Relaxed structures from a DFT study of Al at the coincidence interface of Mo(110) with β-Si3N4(0001)

They can include metastable forms and reference structures, such as a clean host or a free molecule. Learned potentials proposed many of the starting structures, and made any amorphous part.

A periodic cell (AlMo89N64Si48), relaxed in r2SCAN with the first 43 atoms held:
202
Lattice="0 7.7175 0 -13.6428 0 0 -1.589 -1.1952 25.0863" pbc="T T T"
Mo -8.42 0.877 0.298
Mo -11.044 1.123 0.42
Mo -5.679 1.087 0.377
Mo -12.134 3.573 0.398
Mo -6.43 3.648 0.365
Mo -1.152 3.65 0.389
Mo -9.145 3.692 0.401
Mo -12.894 6.326 0.419
Mo -1.97 6.362 0.403
Mo -0.095 1.065 0.539
Mo -3.803 3.901 0.468
Mo -4.747 6.328 0.488
Mo -2.956 1.171 0.599
Mo -10.226 6.048 0.669
Mo -7.429 6.262 0.733
N -11.529 1.501 22.033
N -2.222 1.028 22.066
N -6.637 1.457 22.091
Si -14.833 2.458 22.116
N -9.056 4.964 22.099
N -4.761 5.199 22.065
N -13.46 5.405 22.12
Si -10.848 -0.092 22.189
Si -8.401 1.648 22.213
Si -4.013 3.615 22.18
N -2.261 3.849 22.215
Si -1.586 5.47 22.223
Si -7.99 6.339 22.232
N -9.079 0.025 22.329
N -4.514 -0.034 23.431
Si -12.052 2.371 23.426
N -13.751 2.521 23.428
Si -2.784 0.249 23.51
Si -5.623 1.343 23.496
Si -12.49 5.491 23.542
Si -5.175 6.053 23.508
N -11.491 -0.788 23.635
N -8.998 2.539 23.582
N -4.45 2.666 23.573
N -11.335 4.028 23.596
Si -9.538 4.213 23.588
N -6.906 6.341 23.62
N -2.11 6.243 23.74
Mo -10.147 2.354 2.58
Mo -7.406 2.399 2.604
Mo -13.805 4.973 2.6
Mo -11.975 7.515 2.644
Mo -6.496 -0.109 2.723
Mo -12.898 2.39 2.7
Mo -4.7 2.437 2.678
Mo -1.968 2.444 2.658
Mo -11.073 4.907 2.686
Mo -8.306 4.922 2.748
Mo -5.59 4.964 2.723
Mo -2.88 5.011 2.677
Mo -9.245 7.546 2.682
Mo -1.067 7.535 2.672
Mo -3.808 7.556 2.678
Mo -13.789 1.115 4.887
Mo -11.057 1.096 4.899
Mo -8.341 1.108 4.893
Mo -5.599 1.119 4.895
Mo -2.871 1.118 4.905
Mo -11.977 3.662 4.893
Mo -9.241 3.659 4.896
Mo -6.505 3.671 4.916
Mo -3.77 3.694 4.912
Mo -1.06 3.698 4.905
Mo -12.88 6.248 4.886
Mo -10.157 6.246 4.903
Mo -7.426 6.252 4.92
Mo -4.701 6.253 4.923
Mo -1.959 6.265 4.899
Mo -11.97 -0.18 7.119
Mo -9.228 -0.179 7.124
Mo -6.506 -0.173 7.141
Mo -3.77 -0.17 7.136
Mo -1.064 -0.166 7.137
Mo -12.88 2.4 7.12
Mo -10.143 2.389 7.115
Mo -7.406 2.403 7.126
Mo -4.674 2.404 7.121
Mo -1.957 2.404 7.126
Mo -13.785 4.969 7.141
Mo -11.064 4.96 7.122
Mo -8.323 4.96 7.139
Mo -5.588 4.981 7.148
Mo -2.87 4.986 7.144
Mo -11.063 1.128 9.329
Mo -8.316 1.11 9.342
Mo -5.605 1.051 9.341
Mo -13.805 1.158 9.344
Mo -9.233 3.68 9.333
Mo -12.865 6.259 9.332
Mo -2.9 1.113 9.391
Mo -11.939 3.655 9.384
Mo -6.477 3.658 9.353
Mo -3.732 3.719 9.36
Mo -1.057 3.717 9.373
Mo -10.145 6.217 9.36
Mo -7.393 6.233 9.374
Mo -4.706 6.239 9.402
Mo -1.966 6.278 9.388
Mo -9.168 -0.172 11.41
Al -4.755 2.406 11.395
Mo -1.048 -0.174 11.541
Mo -12.011 -0.133 11.465
Mo -7.447 2.404 11.505
Mo -13.584 4.967 11.502
Mo -10.163 2.34 11.595
Mo -12.91 2.36 11.58
Mo -8.29 4.833 11.57
Mo -10.96 5.022 11.595
Mo -5.6 5.028 11.624
Mo -2.845 5.024 11.634
Mo -6.44 -0.085 11.662
Mo -3.754 -0.134 11.673
Mo -2.011 2.27 11.669
N -2.385 0.676 13.102
N -11.572 1.409 13.326
N -2.426 3.631 13.294
N -6.819 1.329 13.459
Si -4.156 3.579 13.51
N -9.148 4.976 13.526
N -4.684 5.22 13.531
Si -1.308 6.157 13.475
Si -10.916 -0.318 13.569
Si -8.556 1.592 13.592
Si -14.358 3.358 13.573
Si -8.039 6.334 13.586
N -9.192 -0.044 13.672
N -13.69 4.996 13.797
N -4.623 0.029 14.74
Si -2.866 0.263 14.788
Si -5.734 1.401 14.84
Si -12.07 2.221 14.834
N -11.381 3.845 14.84
Si -9.631 4.071 14.907
Si -5.275 6.117 14.88
N -13.815 2.465 14.955
N -8.935 2.475 15.025
N -4.651 2.78 14.952
Si -12.457 5.204 15.014
N -7.031 6.275 14.997
N -2.047 6.451 14.99
N -11.473 6.649 15.024
N -2.35 1.092 16.272
N -11.617 1.398 16.324
Si -1.246 2.459 16.319
Si -4.065 3.674 16.347
N -2.297 3.885 16.261
N -4.791 5.283 16.348
Si -10.88 -0.197 16.421
N -9.121 -0.008 16.408
N -6.649 1.431 16.352
Si -8.406 1.607 16.426
N -9.133 4.899 16.379
N -13.451 5.294 16.446
Si -1.569 5.493 16.37
Si -8.061 6.296 16.417
N -4.581 0.017 17.742
Si -2.823 0.216 17.739
Si -5.629 1.434 17.774
Si -12.129 2.268 17.754
N -13.901 2.411 17.768
N -4.563 2.844 17.796
N -11.405 3.879 17.794
Si -9.639 4.066 17.822
Si -5.296 6.121 17.791
N -7.062 6.283 17.846
N -2.063 6.338 17.813
N -8.881 2.473 17.856
Si -12.449 5.299 17.86
N -11.385 6.706 17.87
N -2.297 1.033 19.197
N -11.616 1.441 19.204
N -6.607 1.466 19.23
Si -1.237 2.447 19.214
Si -4.041 3.672 19.247
N -2.281 3.869 19.23
N -4.803 5.263 19.226
Si -10.852 -0.15 19.29
N -9.092 0.025 19.322
Si -8.372 1.634 19.296
N -9.112 4.911 19.256
N -13.444 5.346 19.287
Si -1.573 5.484 19.274
Si -8.047 6.318 19.299
Si -2.804 0.192 20.648
Si -12.107 2.32 20.623
N -13.873 2.449 20.637
N -11.365 -0.962 20.746
N -4.565 0.004 20.676
Si -5.61 1.428 20.663
N -8.867 2.484 20.732
N -4.524 2.814 20.688
N -11.388 3.932 20.713
Si -9.611 4.088 20.708
Si -12.433 5.353 20.708
Si -5.283 6.105 20.672
N -7.041 6.311 20.73
N -2.079 6.306 20.73

A periodic cell (AlMo89N64Si48), relaxed in r2SCAN with the first 43 atoms held:
202
Lattice="0 7.7175 0 -13.6428 0 0 -1.589 -1.1952 25.0863" pbc="T T T"
Mo -8.42 0.877 0.298
Mo -11.044 1.123 0.42
Mo -5.679 1.087 0.377
Mo -12.134 3.573 0.398
Mo -6.43 3.648 0.365
Mo -1.152 3.65 0.389
Mo -9.145 3.692 0.401
Mo -12.894 6.326 0.419
Mo -1.97 6.362 0.403
Mo -0.095 1.065 0.539
Mo -3.803 3.901 0.468
Mo -4.747 6.328 0.488
Mo -2.956 1.171 0.599
Mo -10.226 6.048 0.669
Mo -7.429 6.262 0.733
N -11.529 1.501 22.033
N -2.222 1.028 22.066
N -6.637 1.457 22.091
Si -14.833 2.458 22.116
N -9.056 4.964 22.099
N -4.761 5.199 22.065
N -13.46 5.405 22.12
Si -10.848 -0.092 22.189
Si -8.401 1.648 22.213
Si -4.013 3.615 22.18
N -2.261 3.849 22.215
Si -1.586 5.47 22.223
Si -7.99 6.339 22.232
N -9.079 0.025 22.329
N -4.514 -0.034 23.431
Si -12.052 2.371 23.426
N -13.751 2.521 23.428
Si -2.784 0.249 23.51
Si -5.623 1.343 23.496
Si -12.49 5.491 23.542
Si -5.175 6.053 23.508
N -11.491 -0.788 23.635
N -8.998 2.539 23.582
N -4.45 2.666 23.573
N -11.335 4.028 23.596
Si -9.538 4.213 23.588
N -6.906 6.341 23.62
N -2.11 6.243 23.74
Mo -10.162 2.353 2.574
Mo -7.417 2.396 2.603
Mo -0.178 4.971 2.6
Mo -11.99 7.511 2.64
Mo -6.505 -0.11 2.716
Mo -12.911 2.388 2.697
Mo -4.711 2.436 2.675
Mo -1.983 2.445 2.653
Mo -11.086 4.905 2.68
Mo -8.317 4.919 2.744
Mo -5.602 4.964 2.725
Mo -2.891 5.009 2.679
Mo -9.254 7.543 2.681
Mo -1.08 7.534 2.671
Mo -3.818 7.554 2.678
Mo -13.826 1.108 4.878
Mo -11.082 1.092 4.895
Mo -8.36 1.106 4.876
Mo -5.618 1.116 4.891
Mo -2.897 1.112 4.91
Mo -12.002 3.656 4.887
Mo -9.263 3.658 4.884
Mo -6.525 3.668 4.91
Mo -3.796 3.687 4.91
Mo -1.082 3.691 4.904
Mo -12.907 6.243 4.882
Mo -10.182 6.244 4.894
Mo -7.446 6.251 4.923
Mo -4.722 6.251 4.918
Mo -1.991 6.258 4.902
Mo -12.018 -0.176 7.099
Mo -9.267 -0.185 7.113
Mo -6.535 -0.183 7.147
Mo -3.804 -0.175 7.141
Mo -1.085 -0.181 7.138
Mo -12.919 2.391 7.113
Mo -10.169 2.374 7.101
Mo -7.446 2.396 7.123
Mo -4.715 2.399 7.13
Mo -2.003 2.402 7.133
Mo -8.36 4.949 7.102
Mo -13.834 4.962 7.126
Mo -11.096 4.953 7.098
Mo -5.616 4.97 7.148
Mo -2.904 4.981 7.156
Mo -11.108 1.104 9.309
Mo -8.349 1.102 9.339
Mo -5.648 1.053 9.32
Mo -12.003 3.62 9.309
Mo -6.568 3.691 9.306
Mo -12.89 6.218 9.331
Mo -10.163 6.241 9.263
Mo -13.863 1.144 9.351
Mo -2.923 1.08 9.373
Mo -9.3 3.673 9.356
Mo -3.817 3.693 9.393
Mo -1.115 3.684 9.375
Mo -7.454 6.227 9.352
Mo -4.755 6.235 9.443
Mo -2.03 6.268 9.412
Mo -12.028 -0.179 11.44
Mo -9.252 -0.204 11.423
Mo -4.777 2.43 11.375
Mo -1.045 -0.165 11.534
Mo -7.438 2.406 11.502
Mo -13.704 4.969 11.461
Al -11.072 4.956 11.458
Mo -6.514 -0.091 11.632
Mo -10.194 2.277 11.575
Mo -12.883 2.4 11.557
Mo -8.358 4.829 11.618
Mo -5.704 5.045 11.648
Mo -2.11 2.266 11.731
Mo -2.871 5.007 11.665
Mo -3.806 -0.07 11.771
N -2.337 0.675 13.136
N -11.534 1.449 13.365
N -2.357 3.648 13.364
N -6.791 1.331 13.455
Si -4.103 3.521 13.499
N -4.661 5.191 13.494
Si -1.333 6.114 13.468
Si -10.91 -0.243 13.565
Si -8.53 1.585 13.596
Si -14.294 3.362 13.583
N -8.914 4.929 13.596
Si -7.948 6.361 13.607
N -9.162 -0.059 13.669
N -13.655 5.009 13.782
N -4.572 0.03 14.707
Si -2.817 0.265 14.806
Si -5.693 1.404 14.836
N -11.323 3.878 14.84
Si -12.016 2.255 14.863
Si -9.567 4.077 14.925
Si -5.217 6.111 14.869
N -13.76 2.484 14.975
N -8.916 2.461 15.031
N -4.61 2.778 14.977
Si -12.419 5.226 14.995
N -6.958 6.319 15.027
N -2.021 6.445 14.998
N -11.438 6.671 15.005
N -2.306 1.094 16.282
N -11.574 1.409 16.339
N -6.615 1.434 16.35
Si -1.206 2.467 16.328
N -2.259 3.885 16.282
N -4.745 5.287 16.347
Si -10.845 -0.192 16.417
N -9.084 -0.011 16.41
Si -8.373 1.603 16.429
Si -4.027 3.674 16.357
N -9.083 4.901 16.396
N -13.413 5.304 16.436
Si -1.533 5.493 16.375
Si -8.014 6.301 16.425
N -4.551 0.021 17.735
Si -2.793 0.218 17.742
Si -5.603 1.439 17.774
Si -12.099 2.272 17.765
N -13.87 2.415 17.78
N -4.538 2.847 17.805
N -11.376 3.882 17.8
Si -9.61 4.067 17.827
Si -5.264 6.124 17.789
N -2.034 6.341 17.815
N -8.855 2.472 17.857
Si -12.422 5.302 17.855
N -7.028 6.286 17.86
N -11.358 6.709 17.864
N -2.278 1.035 19.202
N -11.596 1.441 19.214
N -6.59 1.466 19.229
Si -1.22 2.449 19.218
N -2.263 3.871 19.238
N -4.781 5.268 19.229
Si -10.834 -0.15 19.291
N -9.074 0.024 19.325
Si -8.354 1.633 19.296
Si -4.022 3.675 19.254
N -9.092 4.911 19.262
N -13.425 5.347 19.282
Si -1.554 5.485 19.275
Si -8.027 6.318 19.303
Si -2.795 0.192 20.646
Si -12.099 2.322 20.625
N -13.864 2.45 20.643
N -11.356 -0.963 20.745
N -4.556 0.005 20.677
Si -5.602 1.429 20.665
N -8.859 2.483 20.731
N -4.517 2.814 20.691
N -11.38 3.932 20.716
Si -9.603 4.087 20.707
Si -12.425 5.353 20.708
Si -5.274 6.107 20.672
N -7.031 6.312 20.737
N -2.069 6.307 20.73

A periodic cell (AlMo89N64Si48), relaxed in r2SCAN with the first 43 atoms held:
202
Lattice="0 7.7175 0 -13.6428 0 0 -1.589 -1.1952 25.0863" pbc="T T T"
Mo -8.42 0.877 0.298
Mo -11.044 1.123 0.42
Mo -5.679 1.087 0.377
Mo -12.134 3.573 0.398
Mo -6.43 3.648 0.365
Mo -1.152 3.65 0.389
Mo -9.145 3.692 0.401
Mo -12.894 6.326 0.419
Mo -1.97 6.362 0.403
Mo -0.095 1.065 0.539
Mo -3.803 3.901 0.468
Mo -4.747 6.328 0.488
Mo -2.956 1.171 0.599
Mo -10.226 6.048 0.669
Mo -7.429 6.262 0.733
N -11.529 1.501 22.033
N -2.222 1.028 22.066
N -6.637 1.457 22.091
Si -14.833 2.458 22.116
N -9.056 4.964 22.099
N -4.761 5.199 22.065
N -13.46 5.405 22.12
Si -10.848 -0.092 22.189
Si -8.401 1.648 22.213
Si -4.013 3.615 22.18
N -2.261 3.849 22.215
Si -1.586 5.47 22.223
Si -7.99 6.339 22.232
N -9.079 0.025 22.329
N -4.514 -0.034 23.431
Si -12.052 2.371 23.426
N -13.751 2.521 23.428
Si -2.784 0.249 23.51
Si -5.623 1.343 23.496
Si -12.49 5.491 23.542
Si -5.175 6.053 23.508
N -11.491 -0.788 23.635
N -8.998 2.539 23.582
N -4.45 2.666 23.573
N -11.335 4.028 23.596
Si -9.538 4.213 23.588
N -6.906 6.341 23.62
N -2.11 6.243 23.74
Mo -10.149 2.355 2.585
Mo -7.41 2.399 2.608
Mo -0.166 4.975 2.605
Mo -11.978 7.514 2.646
Mo -6.501 -0.111 2.727
Mo -12.9 2.393 2.699
Mo -4.701 2.437 2.675
Mo -1.969 2.445 2.657
Mo -11.077 4.907 2.686
Mo -8.313 4.924 2.747
Mo -5.594 4.965 2.727
Mo -2.883 5.01 2.68
Mo -9.253 7.543 2.683
Mo -1.07 7.538 2.673
Mo -3.805 7.555 2.679
Mo -13.796 1.115 4.888
Mo -11.066 1.102 4.903
Mo -8.345 1.109 4.895
Mo -5.598 1.115 4.888
Mo -2.885 1.121 4.918
Mo -11.981 3.666 4.899
Mo -9.249 3.664 4.891
Mo -6.512 3.674 4.904
Mo -3.772 3.692 4.906
Mo -1.061 3.698 4.906
Mo -10.156 6.249 4.913
Mo -12.886 6.253 4.89
Mo -7.432 6.259 4.92
Mo -4.701 6.253 4.919
Mo -1.965 6.263 4.911
Mo -11.978 -0.175 7.126
Mo -9.245 -0.175 7.118
Mo -6.509 -0.174 7.134
Mo -3.769 -0.166 7.136
Mo -1.058 -0.16 7.137
Mo -12.885 2.409 7.133
Mo -10.149 2.39 7.11
Mo -7.42 2.388 7.088
Mo -4.708 2.423 7.149
Mo -1.964 2.405 7.128
Mo -11.074 4.969 7.12
Mo -5.584 4.994 7.111
Mo -2.868 4.997 7.145
Mo -13.79 4.968 7.152
Mo -8.318 4.961 7.152
Mo -5.61 1.037 9.315
Mo -11.065 1.126 9.332
Mo -8.294 1.157 9.325
Mo -9.266 3.681 9.335
Al -6.514 3.704 9.302
Mo -12.872 6.255 9.34
Mo -2.892 1.083 9.364
Mo -13.817 1.176 9.37
Mo -11.928 3.672 9.389
Mo -3.738 3.706 9.361
Mo -1.071 3.707 9.388
Mo -10.145 6.243 9.368
Mo -4.74 6.217 9.418
Mo -7.423 6.268 9.368
Mo -1.983 6.282 9.411
Mo -4.76 2.47 11.325
Mo -9.164 -0.142 11.403
Mo -1.043 -0.166 11.548
Mo -12.013 -0.141 11.475
Mo -7.385 2.409 11.526
Mo -8.257 4.8 11.532
Mo -13.588 4.971 11.498
Mo -6.464 -0.068 11.646
Mo -10.182 2.341 11.596
Mo -12.879 2.376 11.581
Mo -10.94 5.066 11.634
Mo -3.785 -0.076 11.732
Mo -2.1 2.273 11.725
Mo -5.642 4.991 11.67
Mo -2.846 5.012 11.651
N -2.367 0.68 13.134
N -11.557 1.405 13.342
N -2.375 3.656 13.353
N -6.805 1.312 13.467
Si -4.119 3.527 13.488
N -9.188 4.982 13.485
N -4.673 5.209 13.498
Si -1.343 6.114 13.468
Si -10.901 -0.317 13.576
Si -8.536 1.583 13.588
Si -14.318 3.355 13.586
Si -8.033 6.314 13.553
N -9.177 -0.051 13.661
N -13.671 5.003 13.789
N -4.609 0.019 14.727
Si -2.85 0.256 14.805
Si -5.711 1.403 14.837
Si -12.054 2.218 14.847
N -11.376 3.845 14.84
Si -9.627 4.072 14.888
Si -5.266 6.104 14.864
N -13.795 2.462 14.969
N -8.924 2.477 15.013
N -4.628 2.779 14.963
Si -12.448 5.21 15.014
N -7.027 6.249 14.974
N -2.04 6.441 14.997
N -11.461 6.651 15.029
N -2.336 1.088 16.282
N -11.6 1.397 16.333
N -6.635 1.429 16.347
Si -1.235 2.457 16.327
Si -4.052 3.672 16.35
N -2.283 3.882 16.278
N -4.781 5.282 16.339
Si -10.866 -0.198 16.425
N -9.107 -0.009 16.399
Si -8.392 1.608 16.418
N -9.127 4.899 16.364
N -13.441 5.295 16.447
Si -1.559 5.489 16.377
Si -8.05 6.291 16.401
N -4.573 0.016 17.739
Si -2.815 0.214 17.745
Si -5.62 1.435 17.772
Si -12.119 2.268 17.759
N -13.89 2.409 17.776
N -8.87 2.474 17.848
N -4.556 2.844 17.799
N -11.397 3.878 17.794
Si -9.631 4.066 17.812
Si -5.288 6.12 17.783
N -7.054 6.28 17.835
N -2.055 6.337 17.818
Si -12.44 5.298 17.861
N -11.374 6.705 17.872
N -2.292 1.033 19.202
N -11.608 1.44 19.209
N -6.602 1.465 19.228
Si -1.232 2.446 19.218
Si -4.036 3.672 19.249
N -2.276 3.868 19.236
N -9.106 4.91 19.25
N -4.799 5.264 19.223
Si -10.845 -0.15 19.292
N -9.086 0.025 19.319
Si -8.366 1.635 19.291
N -13.438 5.346 19.287
Si -1.568 5.482 19.277
Si -8.041 6.318 19.292
Si -2.802 0.192 20.648
Si -12.104 2.321 20.624
N -13.869 2.449 20.64
N -11.361 -0.963 20.747
N -4.564 0.003 20.676
Si -5.609 1.428 20.663
N -8.864 2.484 20.729
N -4.523 2.814 20.689
N -11.384 3.932 20.713
Si -9.607 4.089 20.703
Si -12.43 5.353 20.709
Si -5.281 6.105 20.669
N -7.04 6.31 20.728
N -2.076 6.306 20.732

A periodic cell (AlMo89N64Si48), relaxed in r2SCAN with the first 43 atoms held:
202
Lattice="0 7.7175 0 -13.6428 0 0 -1.589 -1.1952 25.0863" pbc="T T T"
Mo -8.42 0.877 0.298
Mo -11.044 1.123 0.42
Mo -5.679 1.087 0.377
Mo -12.134 3.573 0.398
Mo -6.43 3.648 0.365
Mo -1.152 3.65 0.389
Mo -9.145 3.692 0.401
Mo -12.894 6.326 0.419
Mo -1.97 6.362 0.403
Mo -0.095 1.065 0.539
Mo -3.803 3.901 0.468
Mo -4.747 6.328 0.488
Mo -2.956 1.171 0.599
Mo -10.226 6.048 0.669
Mo -7.429 6.262 0.733
N -11.529 1.501 22.033
N -2.222 1.028 22.066
N -6.637 1.457 22.091
Si -14.833 2.458 22.116
N -9.056 4.964 22.099
N -4.761 5.199 22.065
N -13.46 5.405 22.12
Si -10.848 -0.092 22.189
Si -8.401 1.648 22.213
Si -4.013 3.615 22.18
N -2.261 3.849 22.215
Si -1.586 5.47 22.223
Si -7.99 6.339 22.232
N -9.079 0.025 22.329
N -4.514 -0.034 23.431
Si -12.052 2.371 23.426
N -13.751 2.521 23.428
Si -2.784 0.249 23.51
Si -5.623 1.343 23.496
Si -12.49 5.491 23.542
Si -5.175 6.053 23.508
N -11.491 -0.788 23.635
N -8.998 2.539 23.582
N -4.45 2.666 23.573
N -11.335 4.028 23.596
Si -9.538 4.213 23.588
N -6.906 6.341 23.62
N -2.11 6.243 23.74
Mo -10.16 2.353 2.574
Mo -7.412 2.397 2.611
Mo -0.174 4.973 2.604
Mo -11.987 7.513 2.646
Mo -6.502 -0.107 2.722
Mo -12.905 2.39 2.701
Mo -4.701 2.441 2.67
Mo -1.976 2.444 2.659
Mo -11.082 4.909 2.687
Mo -8.315 4.924 2.747
Mo -5.597 4.965 2.724
Mo -2.886 5.009 2.677
Mo -9.253 7.546 2.684
Mo -1.075 7.536 2.672
Mo -3.813 7.555 2.685
Mo -13.813 1.115 4.89
Mo -11.069 1.099 4.907
Mo -8.361 1.114 4.883
Mo -5.611 1.121 4.896
Mo -2.886 1.117 4.91
Mo -11.996 3.663 4.895
Mo -9.257 3.668 4.896
Mo -6.516 3.674 4.91
Mo -3.793 3.693 4.919
Mo -1.069 3.697 4.906
Mo -12.896 6.251 4.891
Mo -10.179 6.251 4.898
Mo -7.436 6.256 4.912
Mo -4.708 6.255 4.915
Mo -1.979 6.259 4.913
Mo -12.001 -0.172 7.117
Mo -9.237 -0.184 7.135
Mo -6.517 -0.159 7.11
Mo -3.792 -0.166 7.138
Mo -1.077 -0.171 7.138
Mo -12.903 2.398 7.131
Mo -10.171 2.391 7.107
Mo -7.425 2.404 7.108
Mo -4.693 2.408 7.125
Mo -1.988 2.41 7.142
Mo -11.086 4.958 7.115
Mo -8.359 4.96 7.086
Mo -13.813 4.97 7.153
Mo -5.621 4.99 7.171
Mo -2.883 4.982 7.151
Mo -5.651 1.032 9.311
Mo -11.075 1.138 9.329
Mo -8.346 1.139 9.319
Mo -9.229 3.706 9.316
Mo -6.522 3.674 9.303
Mo -10.2 6.234 9.341
Mo -12.887 6.259 9.332
Mo -2.908 1.093 9.374
Mo -13.84 1.159 9.368
Mo -11.962 3.657 9.382
Mo -3.8 3.687 9.403
Mo -1.084 3.706 9.393
Al -7.43 6.241 9.362
Mo -4.694 6.236 9.429
Mo -2.017 6.27 9.424
Mo -9.158 -0.177 11.389
Mo -4.771 2.417 11.369
Mo -1.055 -0.179 11.543
Mo -12.017 -0.146 11.468
Mo -7.421 2.417 11.494
Mo -13.605 4.977 11.492
Mo -6.521 -0.066 11.632
Mo -10.203 2.334 11.595
Mo -12.899 2.354 11.584
Mo -8.359 4.85 11.555
Mo -10.987 5.028 11.592
Mo -5.743 5.137 11.634
Mo -2.088 2.28 11.73
Mo -2.89 5.002 11.672
Mo -3.802 -0.048 11.786
N -2.345 0.676 13.141
N -11.544 1.407 13.341
N -6.78 1.332 13.445
N -2.363 3.644 13.367
Si -4.113 3.505 13.489
N -9.137 4.962 13.524
N -4.676 5.168 13.474
Si -1.364 6.085 13.465
Si -10.891 -0.313 13.568
Si -8.525 1.578 13.578
Si -14.305 3.347 13.591
Si -8.005 6.31 13.566
N -9.16 -0.061 13.655
N -13.668 4.998 13.787
N -4.592 0.008 14.699
Si -2.833 0.251 14.808
Si -5.696 1.395 14.831
Si -12.041 2.216 14.849
N -11.366 3.843 14.842
Si -5.245 6.085 14.844
Si -9.614 4.059 14.904
N -13.782 2.456 14.974
N -8.918 2.46 15.012
N -4.611 2.763 14.973
Si -12.44 5.209 15.009
N -7.003 6.251 14.983
N -2.035 6.432 15
N -11.451 6.65 15.021
N -2.323 1.081 16.284
N -11.588 1.392 16.335
N -6.625 1.418 16.341
Si -1.223 2.452 16.33
N -2.271 3.875 16.284
N -4.766 5.275 16.332
Si -10.856 -0.206 16.421
N -9.096 -0.021 16.398
Si -8.383 1.596 16.416
Si -4.04 3.665 16.352
N -9.113 4.888 16.374
N -13.431 5.292 16.445
Si -1.55 5.483 16.379
Si -8.036 6.282 16.404
N -4.564 0.011 17.732
Si -2.806 0.209 17.745
Si -5.613 1.43 17.769
Si -12.11 2.262 17.76
N -13.881 2.404 17.779
N -8.862 2.464 17.847
N -4.549 2.84 17.802
N -11.388 3.873 17.796
Si -9.621 4.058 17.817
Si -5.278 6.114 17.777
N -7.044 6.273 17.839
N -2.047 6.332 17.819
Si -12.432 5.293 17.86
N -11.367 6.7 17.87
N -2.287 1.03 19.202
N -11.602 1.436 19.211
N -6.596 1.46 19.226
Si -1.227 2.443 19.218
Si -4.031 3.669 19.25
N -2.271 3.865 19.238
N -4.792 5.262 19.221
Si -10.84 -0.155 19.292
N -9.08 0.019 19.319
Si -8.36 1.629 19.291
N -9.099 4.904 19.252
N -13.432 5.342 19.286
Si -1.562 5.479 19.278
Si -8.034 6.313 19.292
Si -2.799 0.19 20.648
Si -12.101 2.319 20.623
N -13.867 2.447 20.641
N -11.358 -0.965 20.747
N -4.561 0.002 20.675
Si -5.606 1.426 20.663
N -8.861 2.481 20.727
N -4.522 2.813 20.69
N -11.381 3.93 20.714
Si -9.604 4.086 20.704
Si -12.427 5.351 20.709
Si -5.278 6.103 20.667
N -7.037 6.308 20.73
N -2.073 6.304 20.731
